Relaxed point defects in BaGeLi2S4 (I-42m)

Each is one defect in a periodic cell, named by the atoms that it adds and removes. Nearby atoms may have rearranged, and its site needn't be the most stable one. Unless it was free, the lattice is the bulk crystal's, which may come from another functional.

P in place of one S atom (Ba6Ge6Li12PS23, charge +1), loosely relaxed in r2SCAN:
48
Lattice="-6.6672 0 8.1413 -6.6672 0 -8.1413 -3.3336 -10.0009 -4.0707" pbc="T T T"
P -9.119 -9.101 -9.555
Ba -6.762 -6.683 -8.155
Ge -9.844 -9.846 -7.595
S -8.668 -4.531 -6.777
S -11.338 -8.688 -6.538
Li -6.552 -3.325 -6.236
Li -10.009 -6.586 -5.982
S -7.996 -7.949 -5.401
S -5.405 -5.383 -5.436
S -7.423 -0.732 -5.444
S -12.075 -5.366 -5.266
Ge -6.696 -6.65 -4.144
Ba -3.39 -3.354 -4.069
Ba -9.943 -3.313 -4.062
Ge -13.378 -6.694 -4.041
S -5.4 -7.932 -2.898
S -14.695 -5.458 -2.751
S -7.944 -5.405 -2.803
S -12.162 -7.991 -2.707
S -5.355 -1.349 -2.477
Li -6.661 -9.872 -2.118
Li -3.456 -6.682 -2.115
Li -13.34 -3.388 -2.094
Li -10.034 -6.686 -2.044
Li -3.306 0 -1.953
Li -6.693 -3.412 -1.921
Li -10.035 -0.048 -1.931
S -8.723 -8.706 -1.294
S -11.291 -4.654 -1.322
S -8.699 -2.083 -1.324
S -2.035 -2.097 -1.32
S -4.61 -4.619 -1.209
Ge -9.989 -3.37 -0.052
Ba -6.644 -6.691 0.003
Ge -3.3 -3.322 0.032
Ba -6.694 -0.02 0.141
S -11.31 -8.716 1.207
S -11.266 -2.067 1.193
S -8.712 -4.616 1.27
S -4.492 -2.006 1.367
Li -10.012 -6.655 1.971
Li -6.639 -3.333 2.045
Li -10.037 -0.114 1.978
S -7.95 -7.933 2.736
S -7.964 -1.322 2.784
Ba -10.009 -9.994 3.789
Ge -6.677 -0.01 4.028
S -5.378 -1.296 5.295

P in place of one S atom (Ba6Ge6Li12PS23, charge +3), loosely relaxed in r2SCAN:
48
Lattice="-6.6672 0 8.1413 -6.6672 0 -8.1413 -3.3336 -10.0009 -4.0707" pbc="T T T"
P -9.363 -9.826 -9.752
Ba -6.757 -6.616 -8.131
S -8.674 -4.549 -6.789
S -11.271 -8.703 -6.623
Li -6.673 -3.326 -6.052
Li -13.43 -9.917 -6.015
Li -9.952 -6.583 -5.973
S -7.94 -7.935 -5.383
S -5.364 -5.36 -5.39
S -7.864 -1.04 -5.359
S -12.052 -5.403 -5.313
Ge -13.377 -6.662 -4.052
Ge -6.667 -6.639 -4.103
Ba -9.995 -3.313 -4.134
Ba -3.344 -3.313 -4.018
Ba -9.96 -9.963 -3.908
Ge -6.674 -0.137 -3.532
S -5.368 -7.916 -2.835
S -7.961 -5.379 -2.791
S -12.112 -7.906 -2.71
S -14.645 -5.417 -2.726
S -5.389 -1.44 -2.416
Li -3.497 -6.453 -2.328
Li -13.397 -3.27 -2.22
Li -6.701 -9.879 -2.129
Li -10.015 -6.704 -2.089
Li -3.356 -0.009 -1.972
Li -12.841 -9.971 -1.869
Li -6.654 -3.466 -1.931
S -8.696 -8.677 -1.302
S -11.334 -4.558 -1.298
S -2.072 -2.095 -1.349
S -8.718 -2.01 -1.286
S -4.613 -4.627 -1.208
Ge -9.675 -3.644 -0.324
Ba -6.619 -6.712 0.007
Ge -3.298 -3.333 0.025
S -11.379 -8.763 1.06
S -8.719 -4.603 1.313
S -4.5 -2.004 1.321
Li -10.071 -6.696 1.93
S -11.421 -1.33 1.871
Li -6.484 -3.36 1.971
S -7.993 -7.882 2.753
S -7.792 -1.455 2.763
Ba -10.163 -9.928 3.656
Ge -6.614 -0.034 3.984
S -5.326 -1.248 5.32

P in place of one S atom (Ba6Ge6Li12PS23, charge +2, atomic moments summing to 0.5 μB), loosely relaxed in r2SCAN:
48
Lattice="-6.6672 0 8.1413 -6.6672 0 -8.1413 -3.3336 -10.0009 -4.0707" pbc="T T T"
P -9.257 -9.244 -9.597
Ba -6.716 -6.653 -8.133
Ge -9.895 -9.887 -7.537
S -8.664 -4.537 -6.777
S -11.33 -8.64 -6.548
Li -6.517 -3.446 -6.269
Li -6.616 -9.997 -6.022
Li -9.974 -6.56 -5.932
S -7.958 -7.957 -5.374
S -5.348 -5.418 -5.39
S -7.449 -0.764 -5.44
S -12.076 -5.384 -5.24
Ge -6.671 -6.655 -4.108
Ba -3.346 -3.347 -4.081
Ge -13.392 -6.707 -4.029
Ba -9.96 -3.335 -4.045
S -5.384 -7.961 -2.844
S -7.932 -5.407 -2.784
S -12.182 -8.004 -2.684
S -14.708 -5.486 -2.72
S -5.336 -1.349 -2.492
Li -3.542 -6.477 -2.255
Li -6.768 -9.849 -2.149
Li -13.344 -3.39 -2.122
Li -10.049 -6.667 -2.024
Li -10.055 -0.032 -1.958
Li -6.725 -3.402 -1.902
S -8.734 -8.669 -1.293
S -11.301 -4.614 -1.295
S -2.046 -2.113 -1.342
S -8.714 -2.036 -1.298
S -4.646 -4.571 -1.203
Ba -6.674 -6.659 0.021
Ge -9.988 -3.342 -0.03
Ge -3.297 -3.314 0.04
Ba -6.667 -0.006 0.161
S -11.316 -8.726 1.184
S -11.292 -2.041 1.228
S -8.714 -4.591 1.286
S -4.478 -2 1.382
Li -9.841 -0.181 1.841
Li -9.991 -6.668 1.95
Li -6.608 -3.346 2.039
S -7.954 -7.942 2.742
S -7.917 -1.351 2.768
Ge -6.667 -0.006 4.01
S -5.368 -1.293 5.271
Ba -6.706 -0.027 7.795
